Relaxed structures: P63/mmc WSe2(0001) on R-3m AgScO2(0001)

2 cells of WSe2(0001) on 2 of AgScO2(0001), with [11-20] along [11-20]; the film is strained by −3.0% and −3.0% in the plane and +1.9% along its normal. The learned potential PET-MAD placed the film on the substrate, for up to three pairs of terminations. DFT then relaxed up to 6 Å on each side of the interface, with the rest of the substrate held and the rest of the film rigid, and the same atoms of each slab alone.

The interface (6 Ag, 12 O, 6 Sc, 16 Se and 8 W atoms), relaxed in r2SCAN+rVV10:
48
Lattice="-1.5997 2.7708 0 -4.7991 -2.7708 0 0 0 57.6" pbc="T T F"
Ag -4.7 -0.859 7.19
O -4.785 -2.757 8.583
O -3.213 -0.001 8.663
Sc -1.619 0.919 9.596
Sc -3.182 -1.83 9.72
O -4.827 -0.935 10.685
O -1.576 -0.905 10.675
Ag -4.799 -0.924 12.737
Ag -1.6 -0.924 12.737
O -4.799 -0.924 14.804
O -1.6 -0.924 14.804
Sc -3.199 0 15.833
Sc 0 0 15.833
O -3.199 -1.847 16.861
O -1.6 0.924 16.861
Ag -3.199 -1.847 18.928
Ag -1.6 0.924 18.928
O -3.225 -1.855 21.008
O -1.549 0.96 20.981
Sc -1.602 -0.918 21.917
Sc -4.771 -0.9 22.105
O -3.149 0.035 23.012
O -0.033 -0.011 23.102
Ag -1.754 0.844 24.545
Se -3.037 -1.722 26.939
Se -1.446 1.044 26.986
W -4.63 -0.794 28.658
W -1.454 -0.808 28.67
Se -3.046 -1.727 30.372
Se -1.438 1.049 30.362
Se -4.62 -2.629 33.785
Se -3.021 0.142 33.785
W -4.62 -0.782 35.49
W -1.421 -0.782 35.49
Se -4.62 -2.628 37.193
Se -3.021 0.143 37.193
Se -4.618 -0.787 40.454
Se -1.418 -0.787 40.454
W -4.618 -2.635 42.157
W -3.018 0.136 42.157
Se -4.617 -0.788 43.859
Se -1.417 -0.788 43.859
Se -4.608 -2.633 47.194
Se -3.008 0.138 47.194
W -4.608 -0.785 48.895
W -1.408 -0.785 48.895
Se -4.606 -2.632 50.6
Se -3.006 0.139 50.6

The slab of R-3m AgScO2(0001) alone (6 Ag, 12 O and 6 Sc atoms), relaxed in r2SCAN+rVV10:
24
Lattice="-1.5997 2.7708 0 -4.7991 -2.7708 0 0 0 30.72" pbc="T T F"
Ag -4.7 -0.859 6.714
O -4.785 -2.757 8.107
O -3.213 -0.001 8.187
Sc -1.619 0.919 9.12
Sc -3.182 -1.83 9.243
O -4.827 -0.935 10.209
O -1.576 -0.905 10.198
Ag -4.799 -0.924 12.261
Ag -1.6 -0.924 12.261
O -4.799 -0.924 14.327
O -1.6 -0.924 14.327
Sc -3.199 0 15.356
Sc 0 0 15.356
O -3.199 -1.847 16.385
O -1.6 0.924 16.385
Ag -3.199 -1.847 18.451
Ag -1.6 0.924 18.451
O -3.229 -1.863 20.527
O -1.562 0.947 20.512
Sc -1.615 -0.931 21.459
Sc -4.775 -0.908 21.616
O -3.173 0.017 22.536
O -0.02 -0.01 22.636
Ag -1.709 0.863 24.036

The strained slab of P63/mmc WSe2(0001) alone (16 Se and 8 W atoms), relaxed in r2SCAN+rVV10:
24
Lattice="-1.5997 2.7708 0 -4.7991 -2.7708 0 0 0 38.4" pbc="T T F"
Se -3.017 -1.69 7.409
Se -1.416 1.081 7.41
W -4.615 -0.766 9.111
W -1.416 -0.767 9.11
Se -3.015 -1.69 10.812
Se -1.416 1.08 10.811
Se -4.609 -2.621 14.116
Se -3.009 0.149 14.116
W -4.608 -0.774 15.82
W -1.409 -0.774 15.82
Se -4.609 -2.62 17.524
Se -3.009 0.15 17.524
Se -4.606 -0.78 20.785
Se -1.406 -0.78 20.785
W -4.606 -2.627 22.487
W -3.007 0.144 22.487
Se -4.605 -0.78 24.189
Se -1.405 -0.78 24.189
Se -4.596 -2.625 27.525
Se -2.997 0.146 27.525
W -4.596 -0.777 29.225
W -1.397 -0.777 29.225
Se -4.594 -2.624 30.93
Se -2.994 0.147 30.93
